Relaxed surfaces of PrB2Rh4Hg2 (P6/mmm)

Miller indices refer to the conventional cell with roughly a = 5.5 Å, c = 16.8 Å. A slab's termination, or an adsorbate's site, needn't be the most stable one. Unless it was free, the lattice is the bulk crystal's, which may come from another functional.

A (0001) slab (6 B, 6 Hg, 3 Pr and 12 Rh atoms), relaxed in r2SCAN with the first 9 atoms held:
27
Lattice="5.6062 0 0 -2.8031 4.8551 0 0 0 28.9398" pbc="T T F"
Rh 2.803 0 13.02
Rh -1.402 2.428 13.02
Rh 1.402 2.428 13.02
Pr 0 0 14.47
B 2.803 1.618 14.47
B 0 3.237 14.47
Rh 2.803 0 15.92
Rh -1.402 2.428 15.92
Rh 1.402 2.428 15.92
Hg 0 0 7.763
Hg 2.803 1.618 7.817
Hg 0 3.237 7.817
Rh 2.803 0 10.17
Rh -1.402 2.428 10.17
Rh 1.402 2.428 10.17
Pr 0 0 11.126
B 2.803 1.618 11.472
B 0 3.237 11.472
B 2.803 1.618 17.468
B 0 3.237 17.468
Pr 0 0 17.814
Rh 2.803 0 18.77
Rh -1.402 2.428 18.77
Rh 1.402 2.428 18.77
Hg 2.803 1.618 21.123
Hg 0 3.237 21.123
Hg 0 0 21.177
